Relaxed structures from a DFT study of gaseous Mo(tBu)F5; name: (tert-butyl)pentafluoromolybdenum

They can include metastable forms and fragments. An ion may have rearranged or come apart. Learned potentials proposed many of the starting structures.

The neutral form of Mo(tBu)F5 (4 C, 5 F, 9 H and 1 Mo atoms, singlet), relaxed in ωB97X-D3(BJ):
19
pbc="F F F"
Mo 0.196 0.897 1.505
C 0.663 0.703 -1.3
C -0.058 -0.249 -0.334
C -1.534 -0.386 -0.699
C 0.59 -1.621 -0.216
H 1.751 0.703 -1.166
H 0.29 1.74 -1.233
H 0.439 0.365 -2.326
H -2.024 0.585 -0.848
H -2.089 -0.949 0.063
H -1.592 -0.949 -1.646
H 0.128 -2.203 0.596
H 1.673 -1.567 -0.05
H 0.414 -2.173 -1.155
F -1.114 -0.305 2.045
F 1.91 0.333 1.161
F 0.947 2.585 1.41
F 0.673 0.633 3.258
F -1.263 1.858 0.936

The cation of Mo(tBu)F5 (4 C, 5 F, 9 H and 1 Mo atoms, charge +1, doublet), relaxed in ωB97X-D3(BJ):
19
pbc="F F F"
Mo -0.481 1.665 2.281
C 0.899 0.192 -1.951
C 0.212 -0.613 -0.929
C -1.243 -0.815 -1.022
C 1.002 -1.462 -0.021
H 1.897 0.521 -1.634
H 0.286 1.03 -2.307
H 1.032 -0.502 -2.808
H -1.765 0.039 -1.474
H -1.69 -1.115 -0.065
H -1.359 -1.675 -1.715
H 0.436 -1.784 0.863
H 1.966 -1.009 0.245
H 1.228 -2.371 -0.618
F -1.084 -0.044 2.456
F 0.081 1.131 0.508
F 1.24 1.89 2.7
F -1.026 2.123 3.967
F -1.632 2.797 1.524

The anion of Mo(tBu)F5 (4 C, 5 F, 9 H and 1 Mo atoms, charge -1, doublet), relaxed in ωB97X-D3(BJ):
19
pbc="F F F"
Mo 0.035 0.988 1.482
C 0.799 0.529 -1.398
C -0.005 -0.219 -0.328
C -1.477 -0.329 -0.748
C 0.58 -1.615 -0.129
H 1.845 0.664 -1.083
H 0.38 1.525 -1.61
H 0.796 -0.049 -2.345
H -1.925 0.657 -0.949
H -2.077 -0.819 0.035
H -1.559 -0.934 -1.675
H 0.017 -2.175 0.632
H 1.631 -1.56 0.189
H 0.535 -2.182 -1.081
F -0.759 -0.59 2.198
F 1.87 0.473 1.406
F 0.497 2.644 0.698
F 0.503 1.24 3.329
F -1.688 1.752 1.379

The neutral form of Mo(tBu)F4 (4 C, 4 F, 9 H and 1 Mo atoms, doublet), relaxed in ωB97X-D3(BJ):
18
pbc="F F F"
Mo 0.585 -1.24 1.173
C 0.488 -0.064 -1.611
C -0.068 0.178 -0.208
C -1.599 0.051 -0.185
C 0.398 1.532 0.348
H 1.587 -0.022 -1.629
H 0.104 0.723 -2.284
H 0.181 -1.04 -2.011
H -2.017 0.23 0.816
H -2.018 0.806 -0.871
H -1.935 -0.936 -0.54
H 1.496 1.599 0.397
H -0.014 1.737 1.346
H 0.053 2.326 -0.338
F 2.163 -0.729 1.909
F -0.585 -2.621 1.293
F 1.528 -2.188 -0.154
F -0.347 -0.343 2.549

The cation of Mo(tBu)F4 (4 C, 4 F, 9 H and 1 Mo atoms, charge +1, triplet), relaxed in ωB97X-D3(BJ):
18
pbc="F F F"
Mo 0.928 -1.759 2.241
C 0.349 0.17 -2.01
C -0.278 0.559 -0.741
C -1.562 -0.034 -0.346
C 0.258 1.697 0.016
H 1.439 0.081 -1.887
H 0.199 1.031 -2.694
H -0.08 -0.734 -2.46
H -1.852 0.19 0.689
H -2.306 0.431 -1.028
H -1.594 -1.111 -0.567
H 1.28 1.976 -0.269
H 0.156 1.539 1.1
H -0.421 2.542 -0.225
F 2.613 -1.95 2.902
F -0.092 -3.261 2.029
F 1.011 -1.087 0.467
F -0.047 -0.281 2.784

The anion of Mo(tBu)F4 (4 C, 4 F, 9 H and 1 Mo atoms, charge -1, triplet), relaxed in ωB97X-D3(BJ):
18
pbc="F F F"
Mo 0.79 -1.246 1.199
C 0.369 -0.159 -1.576
C -0.095 0.15 -0.149
C -1.621 0.036 -0.056
C 0.337 1.566 0.247
H 1.465 -0.095 -1.663
H -0.078 0.562 -2.292
H 0.075 -1.176 -1.882
H -1.97 0.218 0.973
H -2.102 0.784 -0.721
H -1.969 -0.965 -0.353
H 1.429 1.688 0.175
H 0.045 1.794 1.284
H -0.143 2.313 -0.419
F 2.402 -0.218 1.476
F -0.646 -2.535 1.121
F 1.759 -2.325 -0.078
F -0.047 -0.391 2.717
